Relaxed structures: Pnma LaGaO3(110) on R-3 MgPSe3(0001)

2 cells of LaGaO3(110) on 3 of MgPSe3(0001), with [1-11] along [10-10]; the film is strained by +0.8% and +0.5% in the plane and −0.3% along its normal. The learned potential PET-MAD placed the film on the substrate, for up to three pairs of terminations. DFT then relaxed up to 6 Å on each side of the interface, with the rest of the substrate held and the rest of the film rigid, and the same atoms of each slab alone.

The interface (36 Ga, 36 La, 18 Mg, 108 O, 18 P and 54 Se atoms), relaxed in r2SCAN+rVV10:
270
Lattice="0 11.0709 0 -9.5877 -5.5354 0 0 0 53.76" pbc="T T F"
Se -8.503 -3.698 7.023
Se -5.344 -1.861 7.024
Se -8.533 0.018 7.024
Se -2.141 0.018 7.024
Se -5.307 1.837 7.023
Se -8.54 3.675 7.024
Se -2.148 3.675 7.024
Se -5.337 5.553 7.024
Se -2.111 7.373 7.023
P -6.393 -3.691 7.626
P -3.197 1.844 7.626
P -0.001 7.38 7.626
Mg -3.2 -1.844 8.73
Mg -6.395 0.001 8.748
Mg -0.004 0.001 8.748
Mg -6.395 3.691 8.73
Mg -0.004 3.691 8.73
Mg -3.2 5.537 8.748
P -6.393 -3.688 9.84
P -3.197 1.847 9.84
P -0.001 7.382 9.84
Se -7.456 -1.867 10.445
Se -4.244 0.017 10.445
Se -7.48 1.856 10.448
Se -1.088 1.856 10.448
Se -4.26 3.669 10.445
Se -7.44 5.552 10.445
Se -1.048 5.552 10.445
Se -4.284 7.391 10.448
Se -1.065 9.204 10.445
Se -8.553 -3.698 13.732
Se -5.318 -1.815 13.732
Se -8.501 -0.022 13.732
Se -2.109 -0.022 13.732
Se -5.357 1.837 13.732
Se -8.514 3.72 13.732
Se -2.122 3.72 13.732
Se -5.305 5.513 13.732
Se -2.161 7.373 13.732
P -6.392 0 14.336
P 0 0 14.336
P -3.196 5.535 14.336
Mg -6.392 -3.69 15.419
Mg -3.196 1.845 15.419
Mg 0 7.381 15.419
Mg -3.196 -1.845 15.469
Mg -6.392 3.69 15.469
Mg 0 3.69 15.469
P -6.392 0 16.552
P 0 0 16.552
P -3.196 5.535 16.552
Se -7.427 -1.837 17.155
Se -4.283 0.022 17.155
Se -7.465 1.815 17.155
Se -1.073 1.815 17.155
Se -4.231 3.698 17.155
Se -7.479 5.558 17.155
Se -1.087 5.558 17.155
Se -4.269 7.351 17.155
Se -1.035 9.234 17.155
Se -8.545 0.007 20.442
Se -5.341 1.902 20.441
Se -8.526 -3.664 20.479
Se -5.301 -1.869 20.471
Se -2.141 -0.023 20.474
Se -8.508 3.696 20.483
Se -2.107 3.721 20.452
Se -5.358 5.539 20.497
Se -2.149 7.409 20.493
P -9.582 -1.824 21.049
P -3.203 -1.837 21.109
P -6.401 3.706 21.1
Mg -6.376 0.005 22.118
Mg -3.209 1.875 22.12
Mg -9.581 5.514 22.189
Mg -3.206 5.562 22.204
Mg -6.392 7.37 22.22
Mg -0.037 7.395 22.184
P -9.569 -1.795 23.267
P -3.221 -1.816 23.338
P -6.41 3.7 23.33
Se -7.479 1.836 23.833
Se -1.063 1.891 23.802
Se -7.453 -1.842 23.867
Se -4.244 0.059 23.853
Se -4.294 3.705 23.894
Se -1.058 5.523 23.919
Se -1.109 9.255 23.942
Se -7.475 5.502 23.973
Se -4.261 7.422 23.952
O -4.668 -1.232 26.749
O -8.665 -0.696 26.729
O -9.357 -3.891 26.845
La -6.568 0.225 26.792
O -3.805 1.899 26.829
La -1.782 2.975 26.856
O -6.757 2.523 27.001
O -2.063 5.259 27.027
Ga -0.334 5.606 27.814
Ga -5.063 2.812 27.852
Ga -4.852 -2.509 27.979
Ga -0.033 0.29 27.993
O -0.534 9.705 28.627
O -5.349 6.924 28.652
La -3.373 0.131 28.83
La -8.153 -2.622 28.851
O -5.423 1.271 28.909
O -0.622 4.053 28.897
O -6.096 -1.471 29.01
O -1.324 1.3 28.996
La -7.994 2.929 29.005
O -5.813 4.114 29.024
La -3.228 5.712 29.025
O -1.024 6.896 29.001
O -3.319 8.761 29.048
O -8.085 0.5 29.082
O -3.307 3.272 29.08
O -8.113 6.005 29.086
Ga -6.4 5.732 29.938
Ga -1.604 8.508 29.921
Ga -6.46 0.18 30.116
Ga -1.666 2.953 30.119
O -9.477 -2.829 30.942
O -4.68 -0.062 30.947
O -6.878 -3.78 31.138
La -4.819 -2.569 31.148
O -2.086 -1.017 31.125
O -9.578 2.72 31.088
O -4.789 5.487 31.106
La -9.573 0.218 31.186
La -0.025 0.193 31.152
O -6.881 1.795 31.176
La -4.786 2.982 31.202
O -7.444 4.541 31.21
O -2.087 4.564 31.169
O -2.649 7.31 31.2
O -7.33 -0.968 31.413
O -2.534 1.803 31.413
Ga -8.05 -2.575 32.263
Ga -3.257 0.193 32.26
Ga -7.997 2.962 32.273
Ga -3.202 5.732 32.276
O -8.859 -4.163 33.102
O -4.065 -1.396 33.102
O -9.161 -1.36 33.35
O -8.519 1.372 33.344
O -4.367 1.408 33.35
O -3.725 4.14 33.344
La -6.48 5.781 33.29
La -1.686 8.549 33.29
O -6.453 3.322 33.43
O -9.132 4.124 33.432
O -1.659 6.089 33.43
O -4.338 6.892 33.432
La -6.41 0.12 33.487
La -1.616 2.888 33.487
O -6.617 -2.514 33.668
O -1.823 0.253 33.668
Ga -4.82 -2.572 34.503
Ga -0.027 0.196 34.503
Ga -4.821 2.964 34.504
Ga -0.027 5.732 34.504
O -7.819 5.677 35.341
O -3.025 8.445 35.341
La -8.027 3.038 35.523
La -3.233 5.806 35.523
O -5.303 -0.963 35.576
O -7.982 -0.161 35.579
O -0.509 1.804 35.576
O -3.188 2.607 35.579
La -7.956 -2.621 35.721
La -3.162 0.147 35.721
O -5.916 1.79 35.666
O -5.272 4.521 35.66
O -1.122 4.558 35.666
O -0.478 7.288 35.66
O -5.577 7.325 35.906
O -0.783 10.093 35.906
Ga -6.419 0.198 36.739
Ga -1.625 2.966 36.739
Ga -6.419 5.733 36.739
Ga -1.625 8.501 36.739
O -7.263 4.143 37.573
O -2.469 6.91 37.573
O -7.565 -4.125 37.82
O -6.923 -1.392 37.815
O -2.771 -1.357 37.82
O -2.129 1.375 37.815
La -4.883 3.016 37.76
La -0.089 5.784 37.76
O -4.856 0.557 37.9
O -7.536 1.359 37.903
O -0.063 3.325 37.9
O -2.742 4.127 37.903
La -4.813 -2.645 37.957
La -0.02 0.123 37.957
O -5.021 5.791 38.139
O -0.227 8.559 38.139
Ga -8.018 -2.569 38.974
Ga -3.224 0.199 38.974
Ga -8.018 2.967 38.974
Ga -3.224 5.734 38.974
O -6.223 2.912 39.811
O -1.429 5.68 39.811
O -6.386 -2.926 40.049
O -1.592 -0.158 40.049
La -6.43 0.273 39.994
La -1.637 3.041 39.994
O -8.5 4.575 40.047
O -3.706 7.343 40.047
O -9.113 -3.742 40.137
O -8.47 -1.012 40.13
O -4.319 -0.975 40.137
O -3.676 1.756 40.13
La -6.36 5.685 40.192
La -1.566 8.453 40.192
O -8.774 1.792 40.376
O -3.981 4.56 40.376
Ga -4.823 -2.567 41.209
Ga -0.029 0.201 41.209
Ga -4.822 2.969 41.209
Ga -0.029 5.736 41.209
O -5.537 1.361 42.044
O -0.743 4.129 42.044
La -8.061 -2.576 42.296
O -5.954 -1.398 42.299
La -3.267 0.192 42.296
O -1.161 1.37 42.299
La -8.034 2.952 42.332
O -5.973 4.183 42.332
La -3.24 5.72 42.332
O -5.385 6.932 42.285
O -1.179 6.951 42.332
O -0.591 9.7 42.285
O -8.042 6.001 42.382
O -3.248 8.769 42.382
O -8.178 0.439 42.541
O -3.384 3.207 42.541
Ga -6.386 0.213 43.35
Ga -1.592 2.981 43.35
Ga -6.439 5.722 43.557
Ga -1.645 8.49 43.557
O -9.564 -2.853 44.384
La -4.826 -2.518 44.45
O -4.77 -0.085 44.384
La -0.032 0.25 44.45
O -9.526 2.672 44.408
O -4.733 5.439 44.408
O -7.026 -3.736 44.494
O -2.232 -0.968 44.494
O -6.728 1.858 44.479
O -1.934 4.626 44.479
O -7.401 -0.901 44.587
O -2.608 1.866 44.587
La -9.453 0.242 44.663
La -4.659 3.01 44.663
O -7.519 4.53 44.836
O -2.725 7.298 44.836
Ga -8.007 2.874 45.489
Ga -3.213 5.642 45.489
Ga -7.68 -2.439 45.696
Ga -2.886 0.329 45.696
O -5.962 -2.092 46.482
O -1.168 0.676 46.482
La -6.238 0.187 46.601
La -1.444 2.954 46.601
O -8.96 -1.636 46.738
O -4.166 1.131 46.738
O -8.223 1.536 46.668
O -3.429 4.304 46.668

The strained slab of Pnma LaGaO3(110) alone (36 Ga, 36 La and 108 O atoms), relaxed in r2SCAN+rVV10:
180
Lattice="0 11.0709 0 -9.5877 -5.5354 0 0 0 33.6" pbc="T T F"
O -8.636 -0.762 6.832
O -3.843 2.005 6.832
O -9.428 -3.915 6.873
O -4.634 -1.147 6.873
La -6.578 0.223 6.908
La -1.784 2.991 6.908
O -6.821 2.495 7.07
O -2.027 5.263 7.07
Ga -5.108 2.832 7.881
Ga -0.315 5.6 7.881
Ga -4.839 -2.477 8.054
Ga -0.045 0.291 8.054
O -5.332 6.945 8.711
O -0.538 9.713 8.711
La -8.164 -2.617 8.898
La -3.37 0.15 8.898
O -5.421 1.288 8.964
O -0.627 4.055 8.964
O -6.11 -1.461 9.073
O -8.085 0.506 9.146
O -1.316 1.306 9.073
La -8.01 2.942 9.078
O -3.291 3.274 9.146
O -5.814 4.13 9.065
La -3.216 5.71 9.078
O -8.109 6.016 9.13
O -1.02 6.897 9.065
O -3.316 8.783 9.13
Ga -6.397 5.744 9.993
Ga -1.603 8.511 9.993
Ga -6.456 0.191 10.187
Ga -1.662 2.959 10.187
O -9.469 -2.819 11.007
O -4.675 -0.051 11.007
O -6.872 -3.777 11.2
La -4.816 -2.564 11.215
O -2.079 -1.01 11.2
La -0.022 0.204 11.215
O -6.874 1.803 11.238
O -9.576 2.721 11.159
O -2.081 4.57 11.238
O -4.782 5.489 11.159
La -9.57 0.22 11.257
La -4.776 2.988 11.257
O -7.44 4.547 11.264
O -2.646 7.314 11.264
O -7.321 -0.959 11.483
O -2.527 1.809 11.483
Ga -8.045 -2.569 12.326
Ga -3.251 0.199 12.326
Ga -7.991 2.969 12.339
Ga -3.197 5.737 12.339
O -8.853 -4.157 13.167
O -4.059 -1.389 13.167
O -9.155 -1.353 13.415
O -8.513 1.379 13.409
O -4.361 1.414 13.415
O -3.719 4.147 13.409
La -6.474 5.788 13.354
La -1.68 8.555 13.354
O -6.447 3.328 13.494
O -9.126 4.13 13.497
O -1.653 6.096 13.494
O -4.332 6.898 13.497
La -6.404 0.127 13.551
La -1.61 2.894 13.551
O -6.611 -2.508 13.733
O -1.817 0.26 13.733
Ga -4.814 -2.565 14.568
Ga -0.021 0.203 14.568
Ga -4.814 2.97 14.569
Ga -0.021 5.738 14.569
O -7.813 5.683 15.406
O -3.019 8.451 15.406
O -5.297 -0.957 15.641
O -7.976 -0.154 15.643
O -0.503 1.811 15.641
O -3.182 2.613 15.643
La -8.021 3.045 15.588
La -3.227 5.812 15.588
O -5.91 1.797 15.731
O -5.266 4.527 15.725
O -1.116 4.564 15.731
O -0.472 7.295 15.725
La -7.95 -2.615 15.786
La -3.156 0.153 15.786
O -5.571 7.331 15.971
O -0.777 10.099 15.971
Ga -6.413 0.204 16.804
Ga -1.619 2.972 16.804
Ga -6.413 5.74 16.803
Ga -1.619 8.508 16.803
O -7.257 4.149 17.637
O -2.463 6.917 17.637
La -4.877 3.023 17.825
La -0.084 5.79 17.825
O -7.559 -4.118 17.885
O -6.917 -1.386 17.88
O -2.765 -1.351 17.885
O -2.123 1.382 17.88
La -4.807 -2.638 18.022
La -0.014 0.13 18.022
O -4.85 0.563 17.965
O -7.53 1.365 17.967
O -0.057 3.331 17.965
O -2.736 4.133 17.967
O -5.015 5.798 18.203
O -0.221 8.566 18.203
Ga -8.012 -2.562 19.039
Ga -3.218 0.205 19.039
Ga -8.012 2.973 19.038
Ga -3.218 5.741 19.038
O -6.217 2.918 19.876
O -1.423 5.686 19.876
O -6.38 -2.919 20.114
O -1.586 -0.152 20.114
La -6.424 0.28 20.058
La -1.631 3.048 20.058
O -8.494 4.581 20.112
O -3.7 7.349 20.112
O -9.107 -3.736 20.201
O -8.464 -1.005 20.195
O -4.313 -0.968 20.201
O -3.67 1.762 20.195
La -6.354 5.691 20.256
La -1.56 8.459 20.256
O -8.768 1.799 20.441
O -3.975 4.566 20.441
Ga -4.817 -2.561 21.274
Ga -0.023 0.207 21.274
Ga -4.817 2.975 21.274
Ga -0.023 5.743 21.274
O -5.531 1.368 22.109
O -0.737 4.135 22.109
La -8.055 -2.569 22.36
O -5.948 -1.391 22.364
La -3.261 0.198 22.36
O -1.155 1.377 22.364
La -8.027 2.959 22.396
O -5.967 4.189 22.397
La -3.234 5.726 22.396
O -8.036 6.007 22.447
O -5.379 6.938 22.35
O -1.173 6.957 22.397
O -3.242 8.775 22.447
O -0.585 9.706 22.35
O -8.172 0.445 22.606
O -3.378 3.213 22.606
Ga -6.38 0.22 23.415
Ga -1.586 2.987 23.415
Ga -6.433 5.728 23.622
Ga -1.639 8.496 23.622
O -9.558 -2.846 24.449
O -4.764 -0.078 24.449
La -4.82 -2.511 24.514
La -0.026 0.257 24.514
O -6.722 1.865 24.544
O -9.52 2.678 24.473
O -1.928 4.633 24.544
O -4.727 5.446 24.473
O -7.02 -3.729 24.559
O -2.226 -0.962 24.559
O -7.395 -0.895 24.651
La -9.447 0.249 24.727
O -2.602 1.873 24.651
La -4.653 3.016 24.727
O -7.513 4.537 24.9
O -2.719 7.304 24.9
Ga -8.001 2.881 25.553
Ga -3.207 5.649 25.553
Ga -7.674 -2.432 25.761
Ga -2.88 0.336 25.761
O -5.956 -2.086 26.547
O -1.162 0.682 26.547
La -6.232 0.193 26.666
O -8.217 1.543 26.733
La -1.438 2.961 26.666
O -3.423 4.311 26.733
O -8.954 -1.63 26.802
O -4.16 1.138 26.802
